Relaxed structures from a DFT study of these cases:
- Al on Ga's site with added H near the interface of amorphous HfO2 on amorphous InGa3Zn2O8
- Al on Ga's site near the interface of amorphous HfO2 on amorphous InGa3Zn2O8

They can include metastable forms and reference structures, such as a clean host or a free molecule. Learned potentials proposed many of the starting structures, and made any amorphous part.

A periodic cell (AlGa29HHf40In10O160Zn20, charge +1), relaxed in r2SCAN:
261
Lattice="11 0 0 0 11 0 0 0 25.96" pbc="T T T"
O 6.254 8.409 0.017
Ga 0.867 4.845 0.174
O 0.635 1.332 0.39
Ga 1.805 9.374 0.556
O 4.517 5.738 0.739
O 4.281 10.982 0.668
O 10.283 5.847 0.944
O 0.455 8.133 0.87
O 3.429 8.45 0.911
Zn 4.783 1.879 0.976
In 9.76 2.426 1.096
O 7.722 9.952 1.309
Zn 7.303 0.839 1.703
O 1.831 5.515 1.663
O 7.188 5.85 1.706
Zn 7.084 7.965 1.768
In 9.808 9.79 1.82
Zn 5.707 4.567 2.043
O 1.081 10.384 1.968
Ga 1.427 1.291 2.131
O 6.23 2.616 2.138
Ga 4.503 9.759 2.087
O 3.176 2.021 2.179
Ga 0.52 6.786 2.264
O 0.615 3.028 2.39
In 3.477 6.75 2.45
O 9.014 7.769 2.357
O 9.361 0.846 2.477
Ga 8.909 5.625 2.521
O 8.941 3.732 2.557
Zn 2.63 3.836 2.689
O 5.239 8.065 2.848
O 5.796 0.041 2.971
O 1.733 7.851 3.159
O 4.248 4.871 3.368
O 3.377 10.151 3.509
Zn 7.564 2.892 3.586
O 10.611 5.81 3.56
Zn 4.089 1.003 3.686
Ga 1.532 9.655 3.745
Ga 0.163 4.073 3.874
O 10.325 9.629 3.996
O 1.19 0.758 4.095
O 8.212 6.029 4.305
In 10.104 0.784 4.508
In 9.078 7.938 4.503
Ga 6.77 10.622 4.45
O 1.899 4.25 4.581
Ga 5.458 7.847 4.692
O 7.106 8.858 4.715
O 8.049 0.928 4.947
O 3.496 6.867 4.861
O 10.256 2.973 5.045
O 6.689 3.514 5.133
O 3.72 1.995 5.234
Ga 3.484 5.014 5.15
Ga 7.255 5.17 5.561
O 1.623 9.285 5.609
O 5.906 6.394 5.694
O 5.869 0.237 5.946
In 1.931 1.327 5.994
Zn 5.111 2.884 6.139
Ga 2.772 7.991 6.094
O 4.589 8.66 6.342
O 9.753 7.895 6.48
O 10.837 0.327 6.611
Ga 7.438 1.105 6.739
Zn 0.016 9.326 6.691
Ga 10.457 3.425 6.804
O 4.104 4.489 6.833
Ga 4.743 10.366 7.065
O 1.085 2.71 7.308
O 7.926 5.216 7.313
O 3.044 0.032 7.351
O 10.509 5.155 7.39
Zn 5.754 7.232 7.371
O 6.314 2.308 7.583
O 9.102 2.341 7.567
Ga 9.138 6.632 7.66
O 2.09 7.368 7.692
O 8.285 10.773 7.795
Ga 9.888 0.674 8.201
Zn 0.958 5.86 8.296
O 7.446 7.66 8.263
O 5.732 10.375 8.607
In 7.713 3.587 8.679
Ga 4.288 4.593 8.74
O 0.434 9.716 8.702
O 4.641 6.59 8.821
Ga 2.196 10.345 8.82
Ga 7.416 9.441 8.868
Zn 1.775 2.646 9.024
Zn 5.478 1.496 9.182
O 3.777 2.842 9.167
O 10.267 6.963 9.3
Ga 2.995 7.298 9.345
O 6.036 4.571 9.623
O 2.377 5.491 9.638
O 3.406 9.143 9.589
O 1.961 0.743 9.951
O 9.923 0.97 10.04
O 7.201 2.002 10.07
Ga 10.628 8.735 10.064
In 6.353 6.607 10.194
O 8.883 9.394 10.174
O 8.869 4.157 10.454
O 6.387 8.812 10.489
Ga 9.558 5.862 10.709
Ga 4.844 9.877 10.681
O 4.841 0.694 10.799
O 1.121 3.126 10.751
O 1.536 7.908 10.774
H 2.061 8.734 10.773
Ga 8.312 0.885 11.023
Zn 0.512 0.434 11.137
In 3.308 1.984 11.225
O 8.16 6.875 11.186
Ga 1.828 4.775 11.438
Zn 7.196 3.427 11.535
O 3.516 4.012 11.725
O 10.992 5.336 11.694
Ga 7.888 8.802 11.725
O 5.04 6.669 11.819
O 0.107 9.499 11.884
In 10.248 3.125 12.028
O 7.639 10.664 12.231
O 4.397 9.315 12.358
O 8.332 2.076 12.495
Ga 4.729 5.058 12.527
Al 1.048 7.984 12.665
O 10.938 1.243 12.782
O 2.747 0.899 12.903
O 2.025 6.366 12.879
O 6.235 4.124 12.959
Zn 5.617 8.035 13.18
O 1.238 3.679 13.32
O 10.55 7.371 13.412
O 7.525 8.197 13.399
Zn 10.346 10.412 13.464
Zn 3.42 10.197 13.656
O 9.665 4.184 13.804
Hf 0.228 5.472 13.906
Hf 7.367 0.799 14.096
Hf 1.508 1.885 14.119
O 2.004 8.615 14.077
O 4.298 5.261 14.369
Zn 8.865 7.384 14.547
O 5.671 2.025 14.696
Hf 3.132 6.917 14.73
O 8.901 10.669 14.724
Hf 5.745 4.022 15.039
O 4.858 7.965 14.958
O 0.537 10.861 15.039
O 8.397 2.121 15.343
O 6.087 10.61 15.253
O 1.647 5.62 15.395
O 2.951 2.396 15.496
O 3.267 10.558 15.535
O 7.342 5.05 15.582
O 10.06 5.92 15.625
O 0.271 2.275 15.71
Hf 9.14 4.042 15.835
Hf 9.899 0.855 16.104
Hf 4.567 0.98 16.117
O 7.918 7.85 16.171
Hf 1.506 9.473 16.179
Hf 6.14 8.858 16.42
O 2.647 7.676 16.605
O 10.956 8.098 16.69
O 5.385 3.95 17.009
O 10.946 4.128 17.102
Hf 0.673 6.209 17.105
Hf 1.789 3.003 17.15
O 5.447 7.188 17.533
O 10.155 10.379 17.475
O 5.928 1.214 17.595
O 8.422 4.274 17.727
Hf 9.114 8.495 17.742
Hf 6.843 5.643 17.79
O 9.483 1.832 17.876
O 3.476 1.889 17.887
O 4.928 9.719 17.908
O 7.488 9.723 17.862
O 2.139 10.085 17.904
O 2.178 4.823 18.028
Hf 3.659 8.09 18.435
O 1.017 1.762 18.526
O 8.222 6.855 18.69
Hf 5.262 2.853 18.788
Hf 10.032 3.648 18.925
O 10.734 5.771 18.924
O 1.632 7.513 18.986
Hf 10.065 0.413 19.239
Hf 6.399 10.95 19.203
Hf 2.669 0.503 19.317
O 6.058 4.784 19.4
O 10.12 8.451 19.538
O 3.821 6.473 19.676
O 6.905 2.104 19.782
Hf 1.767 5.62 19.933
O 4.622 0.934 19.978
O 3.247 9.428 20.088
O 8.351 10.805 20.102
O 0.764 10.798 20.185
O 0.719 3.89 20.32
O 8.844 4.535 20.29
O 9.853 2.073 20.45
O 4.185 3.445 20.429
Hf 9.449 6.511 20.46
Hf 0.952 8.777 20.517
O 6.126 9.748 20.906
O 2.36 1.606 21.12
Hf 4.736 5.331 21.169
Hf 7.589 3.253 21.285
O 0.396 6.794 21.278
O 8.039 7.692 21.321
Hf 0.551 2.27 21.526
O 2.652 5.588 21.75
Hf 8.08 9.637 21.798
Hf 4.364 9.048 21.86
O 10.254 9.46 21.929
Hf 4.207 2.013 21.996
O 6.631 4.909 21.974
O 5.279 7.182 22.017
O 2.276 8.441 22.142
O 6.221 2.139 22.506
O 9.126 5.738 22.509
O 4.235 10.966 22.52
O 8.707 2.793 22.916
O 4.24 3.972 22.897
Hf 7.22 6.687 22.956
O 0.49 3.461 23.12
Hf 1.629 6.768 23.078
O 0.424 0.927 23.229
O 7.138 8.732 23.466
O 8.652 10.764 23.478
Hf 10.647 10.149 23.733
Hf 9.678 4.347 23.838
O 3.175 1.717 24.014
O 0.345 8.213 23.982
O 4.254 8.922 24.014
Hf 7.11 2.208 24.405
O 3.09 6.35 24.415
O 0.299 5.789 24.503
O 5.782 5.966 24.467
Hf 3.931 10.863 24.557
O 6.076 0.32 24.706
Hf 1.277 2.161 24.667
Hf 4.139 4.476 24.778
O 8.425 6.701 24.765
O 8.025 3.97 25.004
O 1.925 10.318 24.963
Hf 7.49 9.94 25.135
O 5.43 3.009 25.406
Hf 10.184 7.36 25.39
Hf 4.617 7.457 25.353
O 10.672 3.492 25.519
O 2.328 3.814 25.473
O 9.593 9.428 25.484
Zn 7.215 5.508 25.799
O 8.218 1.32 25.895

A periodic cell (AlGa29HHf40In10O160Zn20, charge +1), relaxed in r2SCAN:
261
Lattice="11 0 0 0 11 0 0 0 25.96" pbc="T T T"
O 6.295 8.383 -0.003
Ga 0.87 4.844 0.192
O 0.634 1.328 0.373
Ga 1.812 9.356 0.546
O 4.515 5.734 0.722
O 4.276 10.979 0.658
O 0.522 8.061 0.823
O 10.275 5.832 0.945
O 3.446 8.449 0.903
Zn 4.766 1.877 0.988
In 9.738 2.43 1.091
O 7.698 9.95 1.319
Zn 7.285 0.841 1.717
O 1.83 5.502 1.682
O 7.176 5.855 1.71
Zn 7.077 7.962 1.782
In 9.787 9.798 1.824
O 1.04 10.362 1.936
Ga 1.402 1.285 2.127
O 6.22 2.607 2.136
Zn 5.709 4.561 2.072
Ga 4.495 9.763 2.09
O 3.157 2.014 2.183
Ga 0.502 6.768 2.269
O 9.027 7.767 2.338
O 0.589 3.023 2.384
O 9.339 0.848 2.465
Ga 8.891 5.599 2.529
In 3.463 6.755 2.454
O 8.894 3.712 2.554
Zn 2.624 3.829 2.698
O 5.226 8.064 2.852
O 5.766 0.043 2.978
O 1.704 7.847 3.158
O 4.239 4.882 3.369
O 3.342 10.149 3.482
Zn 7.545 2.858 3.621
O 10.586 5.786 3.561
Zn 4.046 0.995 3.707
Ga 1.5 9.655 3.728
Ga 0.16 4.057 3.889
O 10.3 9.624 3.985
O 1.168 0.742 4.069
O 8.169 6.026 4.297
In 10.077 0.778 4.496
In 9.053 7.931 4.491
Ga 6.74 10.628 4.461
O 1.895 4.248 4.572
Ga 5.445 7.857 4.703
O 7.093 8.864 4.692
O 8.014 0.95 4.932
O 3.464 6.876 4.863
O 10.235 2.94 5.027
O 6.609 3.519 5.12
Ga 3.469 5.027 5.157
O 3.675 1.944 5.279
Ga 7.203 5.163 5.553
O 1.611 9.317 5.593
O 5.877 6.407 5.712
O 5.858 0.222 5.969
In 1.89 1.229 6.021
Ga 2.744 8.01 6.096
Zn 5.056 2.869 6.179
O 4.558 8.671 6.331
O 9.709 7.89 6.467
O 10.798 0.306 6.561
Zn 0.001 9.3 6.673
Ga 7.439 1.097 6.753
Ga 10.421 3.369 6.797
O 4.071 4.502 6.84
Ga 4.723 10.362 7.095
O 10.503 5.127 7.249
O 1.031 2.628 7.331
O 7.904 5.168 7.289
O 3.02 0 7.408
Zn 5.617 7.204 7.404
O 6.29 2.284 7.594
O 9.065 2.295 7.572
Ga 9.093 6.586 7.61
O 2.017 7.41 7.68
O 8.282 10.744 7.787
Ga 9.902 0.613 8.199
Zn 0.921 5.847 8.19
O 7.361 7.623 8.242
O 5.739 10.356 8.616
In 7.658 3.574 8.687
O 0.388 9.78 8.664
Ga 4.197 4.623 8.767
Ga 7.41 9.402 8.844
O 4.522 6.63 8.888
Ga 2.185 10.315 8.903
Zn 1.752 2.607 9.033
O 3.759 2.82 9.146
Zn 5.463 1.469 9.197
O 10.175 6.855 9.2
Ga 2.818 7.352 9.413
O 2.339 5.422 9.528
O 5.985 4.599 9.591
O 3.417 9.134 9.61
O 1.946 0.731 10.015
O 9.915 0.971 10.04
Ga 10.684 8.627 9.973
O 7.157 2.022 10.12
O 8.915 9.313 10.104
In 6.326 6.623 10.157
O 8.852 4.109 10.443
O 6.391 8.81 10.518
O 1.31 7.755 10.592
Ga 9.539 5.811 10.669
Ga 4.821 9.836 10.685
O 4.826 0.65 10.809
O 1.17 3.119 10.793
Ga 8.305 0.893 10.994
Zn 0.46 0.315 11.126
In 3.319 2.009 11.201
O 8.149 6.83 11.176
Ga 1.847 4.836 11.331
Zn 7.285 3.459 11.59
O 3.53 4.056 11.642
O 10.967 5.272 11.681
Ga 7.956 8.785 11.671
O 0.052 9.475 11.838
O 5.109 6.659 11.874
In 10.359 3.061 12.07
O 7.678 10.665 12.211
Al 1.07 7.934 12.385
O 4.419 9.324 12.444
O 8.422 2.051 12.508
Ga 4.767 5.018 12.491
O 0.107 1.185 12.829
O 2.045 6.28 12.755
O 3.132 1.092 13.045
O 6.205 4.017 13
H 3.081 8.941 13.081
Zn 5.74 7.99 13.185
O 10.699 7.406 13.425
O 7.636 8.227 13.374
O 1.244 3.606 13.455
Zn 10.354 10.312 13.46
O 2.266 8.613 13.631
O 9.667 4.194 13.779
Zn 4.245 10.649 13.768
Hf 0.259 5.461 13.855
Hf 7.459 0.852 14.064
Hf 1.66 1.818 14.16
O 4.257 5.237 14.325
Zn 8.977 7.469 14.536
Hf 3.171 6.9 14.627
O 8.886 10.672 14.743
O 5.77 1.998 14.81
O 4.904 7.914 14.928
O 0.474 10.681 15.02
Hf 5.634 3.984 15.084
O 5.965 10.566 15.064
O 8.532 2.146 15.322
O 1.66 5.722 15.341
O 3.215 10.683 15.48
O 3.134 2.533 15.558
O 7.238 5.055 15.576
O 10.046 5.966 15.575
Hf 9.058 4.132 15.769
O 0.571 2.008 15.877
Hf 9.957 0.834 16.114
O 7.948 7.905 16.139
Hf 4.561 1.016 16.23
Hf 1.584 9.519 16.214
Hf 6.141 8.861 16.386
O 2.71 7.77 16.502
O 10.976 8.125 16.698
O 10.941 4.096 16.972
O 5.369 3.956 17.069
Hf 0.641 6.215 17.051
Hf 1.848 3.005 17.189
O 5.467 7.226 17.529
O 10.101 10.396 17.523
O 5.984 1.228 17.631
O 8.421 4.293 17.694
Hf 9.112 8.516 17.74
Hf 6.833 5.643 17.802
O 4.869 9.776 17.782
O 9.532 1.841 17.88
O 3.497 1.875 17.942
O 7.444 9.716 17.872
O 2.083 10.188 17.919
O 2.156 4.872 17.987
Hf 3.677 8.102 18.413
O 1.045 1.852 18.655
O 8.216 6.867 18.67
Hf 5.301 2.863 18.845
Hf 10.056 3.661 18.869
O 10.732 5.774 18.86
O 1.658 7.547 18.942
Hf 6.439 10.971 19.241
Hf 10.091 0.454 19.272
Hf 2.679 0.536 19.393
O 6.064 4.8 19.42
O 10.129 8.44 19.535
O 3.839 6.485 19.658
O 6.945 2.108 19.814
Hf 1.78 5.657 19.905
O 4.654 0.948 20.009
O 3.286 9.444 20.056
O 8.377 10.81 20.111
O 8.841 4.536 20.222
O 0.779 10.804 20.212
O 0.709 3.955 20.322
O 4.189 3.453 20.443
Hf 9.457 6.5 20.431
O 9.837 2.118 20.475
Hf 0.949 8.781 20.505
O 6.149 9.749 20.918
O 2.37 1.64 21.165
Hf 4.746 5.339 21.18
O 0.412 6.801 21.24
Hf 7.66 3.258 21.308
O 8.059 7.684 21.309
Hf 0.555 2.341 21.531
O 2.663 5.6 21.727
Hf 8.114 9.625 21.812
Hf 4.374 9.05 21.858
O 10.271 9.469 21.927
Hf 4.227 2.029 22.031
O 6.648 4.899 21.973
O 5.303 7.187 22.01
O 2.291 8.438 22.116
O 9.147 5.697 22.441
O 6.244 2.146 22.507
O 4.226 10.966 22.514
O 4.251 3.989 22.905
Hf 7.248 6.668 22.939
O 8.718 2.817 22.969
O 0.48 3.5 23.132
Hf 1.639 6.762 23.07
O 0.426 0.948 23.22
O 7.22 8.699 23.489
O 8.675 10.764 23.485
Hf 10.67 10.16 23.738
Hf 9.649 4.405 23.899
O 3.178 1.719 24.023
O 0.334 8.204 23.952
O 4.281 8.921 24.003
Hf 7.11 2.198 24.417
O 3.109 6.363 24.391
O 0.325 5.794 24.513
O 5.805 5.965 24.46
Hf 3.924 10.859 24.554
O 6.069 0.305 24.684
Hf 1.269 2.181 24.662
O 8.504 6.531 24.711
Hf 4.145 4.48 24.799
O 1.917 10.29 24.941
O 8.028 3.922 25.085
Hf 7.5 9.958 25.15
Hf 4.639 7.456 25.35
O 5.422 2.996 25.405
Hf 10.201 7.359 25.389
O 10.676 3.494 25.528
O 2.333 3.822 25.476
O 9.605 9.41 25.498
Zn 7.2 5.487 25.811
O 8.21 1.262 25.885

A periodic cell (AlGa29HHf40In10O160Zn20, charge +1), relaxed in r2SCAN:
261
Lattice="11 0 0 0 11 0 0 0 25.96" pbc="T T T"
O 6.286 8.393 0
Ga 0.865 4.852 0.18
O 0.639 1.339 0.371
Ga 1.813 9.366 0.543
O 4.518 5.744 0.718
O 4.287 10.985 0.654
O 0.522 8.072 0.82
O 10.274 5.84 0.939
O 3.447 8.457 0.902
Zn 4.77 1.887 0.974
In 9.749 2.428 1.089
O 7.698 9.961 1.316
Zn 7.287 0.848 1.72
O 1.833 5.506 1.668
O 7.182 5.861 1.7
Zn 7.079 7.969 1.781
In 9.79 9.807 1.825
O 1.045 10.369 1.937
Ga 1.411 1.288 2.128
O 6.22 2.614 2.127
Zn 5.71 4.572 2.057
Ga 4.504 9.766 2.088
O 3.163 2.023 2.174
Ga 0.512 6.775 2.262
O 9.031 7.779 2.331
O 0.597 3.025 2.385
In 3.471 6.76 2.449
O 9.341 0.854 2.474
O 8.903 3.72 2.536
Ga 8.901 5.607 2.514
Zn 2.631 3.838 2.691
O 5.231 8.067 2.856
O 5.78 0.046 2.993
O 1.717 7.847 3.158
O 4.248 4.891 3.364
O 3.348 10.158 3.474
Zn 7.552 2.88 3.598
O 10.596 5.792 3.552
Zn 4.064 1.003 3.69
Ga 1.51 9.653 3.732
Ga 0.171 4.064 3.887
O 10.323 9.624 3.985
O 1.18 0.743 4.073
O 8.182 6.032 4.282
In 10.094 0.78 4.508
In 9.072 7.931 4.487
Ga 6.751 10.618 4.476
O 1.907 4.265 4.564
Ga 5.456 7.845 4.709
O 7.106 8.851 4.69
O 3.489 6.884 4.874
O 8.039 0.916 4.966
O 10.24 2.95 5.024
O 6.63 3.525 5.102
Ga 3.485 5.03 5.156
O 3.704 1.946 5.265
Ga 7.232 5.163 5.545
O 1.642 9.317 5.603
O 5.905 6.401 5.723
O 5.889 0.185 6.008
In 1.931 1.204 6.017
Ga 2.776 8.012 6.122
Zn 5.088 2.864 6.16
O 4.593 8.655 6.362
O 9.749 7.878 6.459
O 10.828 0.296 6.578
Zn 0.029 9.295 6.687
Ga 7.468 1.048 6.783
Ga 10.466 3.361 6.793
O 4.095 4.493 6.835
Ga 4.765 10.332 7.148
O 1.086 2.633 7.297
O 10.545 5.115 7.274
O 7.95 5.162 7.275
O 3.066 0.004 7.416
Zn 5.686 7.205 7.417
O 6.324 2.28 7.574
O 9.116 2.277 7.576
Ga 9.145 6.579 7.611
O 2.058 7.414 7.71
O 8.326 10.711 7.834
Ga 9.941 0.6 8.226
Zn 0.964 5.85 8.211
O 7.428 7.601 8.266
In 7.715 3.559 8.653
O 0.426 9.776 8.685
O 5.79 10.341 8.669
Ga 4.232 4.631 8.757
O 4.571 6.611 8.886
Ga 7.491 9.365 8.909
Ga 2.219 10.321 8.906
Zn 1.773 2.626 9.017
Zn 5.471 1.514 9.182
O 3.775 2.847 9.167
O 10.239 6.862 9.204
Ga 2.875 7.364 9.447
O 6.039 4.565 9.6
O 2.372 5.449 9.566
O 3.479 9.151 9.575
O 1.966 0.767 9.98
Ga 10.773 8.631 10.029
O 9.924 0.941 10.066
O 7.217 1.969 10.055
In 6.34 6.596 10.196
O 9.002 9.242 10.196
O 8.893 4.111 10.432
O 6.47 8.788 10.534
Ga 9.571 5.826 10.643
Ga 4.907 9.874 10.642
O 1.047 3.169 10.709
O 1.394 7.816 10.663
O 4.87 0.704 10.809
Ga 8.311 0.847 11.029
Zn 0.52 0.371 11.146
In 3.326 1.982 11.222
O 8.164 6.779 11.22
Ga 1.808 4.801 11.328
Zn 7.159 3.4 11.482
O 3.479 4.02 11.688
O 0.001 5.404 11.701
O 5.043 6.679 11.84
Ga 7.99 8.692 11.755
O 0.201 9.547 11.946
In 10.218 3.103 11.965
O 7.782 10.57 12.258
O 4.514 9.384 12.367
O 8.261 2.045 12.501
Ga 4.678 5.064 12.509
Al 1.25 8.039 12.48
O 10.91 1.263 12.769
O 2.113 6.373 12.83
O 2.734 0.926 12.908
O 6.194 4.111 12.891
Zn 5.647 8.057 13.168
O 1.262 3.67 13.319
O 10.713 7.441 13.398
O 7.572 8.079 13.446
Zn 10.313 10.439 13.43
Zn 3.447 10.233 13.607
O 9.679 4.184 13.739
Hf 0.296 5.42 13.847
O 2.081 8.628 14.022
Hf 7.369 0.779 14.085
Hf 1.456 1.869 14.111
H 10.611 7.876 14.259
O 4.324 5.239 14.376
O 5.648 2.021 14.674
Zn 8.276 6.774 14.658
Hf 3.169 6.922 14.706
O 8.908 10.657 14.74
Hf 5.816 4.02 14.97
O 4.904 7.94 14.962
O 0.556 10.93 15.066
O 8.353 2.105 15.338
O 6.088 10.612 15.261
O 7.45 5.081 15.368
O 1.669 5.639 15.369
O 2.88 2.352 15.517
O 10.084 5.907 15.527
O 3.308 10.548 15.512
O 0.107 2.388 15.623
Hf 9.282 3.947 15.8
Hf 9.88 0.848 16.1
Hf 4.574 0.997 16.112
Hf 1.569 9.514 16.143
O 7.794 7.697 16.311
Hf 6.107 8.878 16.455
O 2.642 7.693 16.582
O 10.945 8.133 16.598
O 5.511 4.003 16.955
Hf 1.802 3.048 17.15
O 10.99 4.176 17.103
Hf 0.696 6.261 17.074
O 10.133 10.4 17.492
O 5.937 1.244 17.585
O 8.447 4.358 17.61
O 5.385 7.223 17.57
Hf 9.115 8.508 17.729
Hf 6.864 5.731 17.772
O 7.496 9.748 17.839
O 9.476 1.883 17.859
O 3.506 1.968 17.897
O 4.919 9.762 17.922
O 2.157 10.121 17.877
O 2.208 4.872 18.014
Hf 3.636 8.121 18.44
O 1.023 1.766 18.46
O 8.215 6.898 18.744
Hf 5.3 2.915 18.755
Hf 10.014 3.696 18.903
O 10.726 5.821 18.886
O 1.612 7.552 18.951
Hf 10.06 0.453 19.235
Hf 6.399 10.986 19.206
Hf 2.68 0.542 19.307
O 6.04 4.874 19.356
O 10.119 8.488 19.513
O 3.787 6.526 19.705
O 6.916 2.152 19.766
Hf 1.757 5.662 19.919
O 4.633 0.953 19.974
O 3.225 9.467 20.085
O 8.349 10.84 20.101
O 8.802 4.566 20.224
O 0.767 10.837 20.161
O 0.705 3.92 20.271
O 9.848 2.12 20.441
O 4.232 3.468 20.413
Hf 9.448 6.532 20.45
Hf 0.946 8.816 20.516
O 6.133 9.773 20.912
O 2.358 1.667 21.088
Hf 4.731 5.355 21.162
Hf 7.61 3.27 21.297
O 0.4 6.826 21.254
O 8.063 7.722 21.33
Hf 0.545 2.32 21.526
O 2.631 5.58 21.739
Hf 8.088 9.662 21.804
Hf 4.359 9.066 21.855
O 10.274 9.503 21.912
Hf 4.214 2.035 21.982
O 6.631 4.922 21.951
O 5.293 7.204 22.01
O 2.278 8.45 22.134
O 9.129 5.713 22.448
O 6.23 2.149 22.489
O 4.215 10.984 22.503
O 8.707 2.822 22.935
O 4.244 3.99 22.884
Hf 7.23 6.694 22.939
O 0.471 3.5 23.113
Hf 1.628 6.773 23.071
O 0.433 0.949 23.208
O 7.189 8.729 23.483
O 8.67 10.779 23.484
Hf 10.662 10.167 23.734
Hf 9.646 4.401 23.875
O 0.316 8.214 23.949
O 3.166 1.732 24.001
O 4.274 8.94 24.001
Hf 7.105 2.205 24.405
O 3.102 6.372 24.39
O 0.309 5.801 24.504
O 5.794 5.974 24.45
Hf 3.922 10.878 24.546
O 6.067 0.32 24.676
Hf 1.268 2.19 24.655
O 8.479 6.583 24.715
Hf 4.141 4.488 24.774
O 1.919 10.304 24.941
O 8.015 3.943 25.046
Hf 7.493 9.966 25.148
Hf 4.631 7.469 25.345
O 5.418 3.006 25.391
Hf 10.189 7.37 25.389
O 10.668 3.5 25.516
O 2.327 3.833 25.458
O 9.599 9.425 25.497
Zn 7.197 5.502 25.8
O 8.206 1.286 25.883
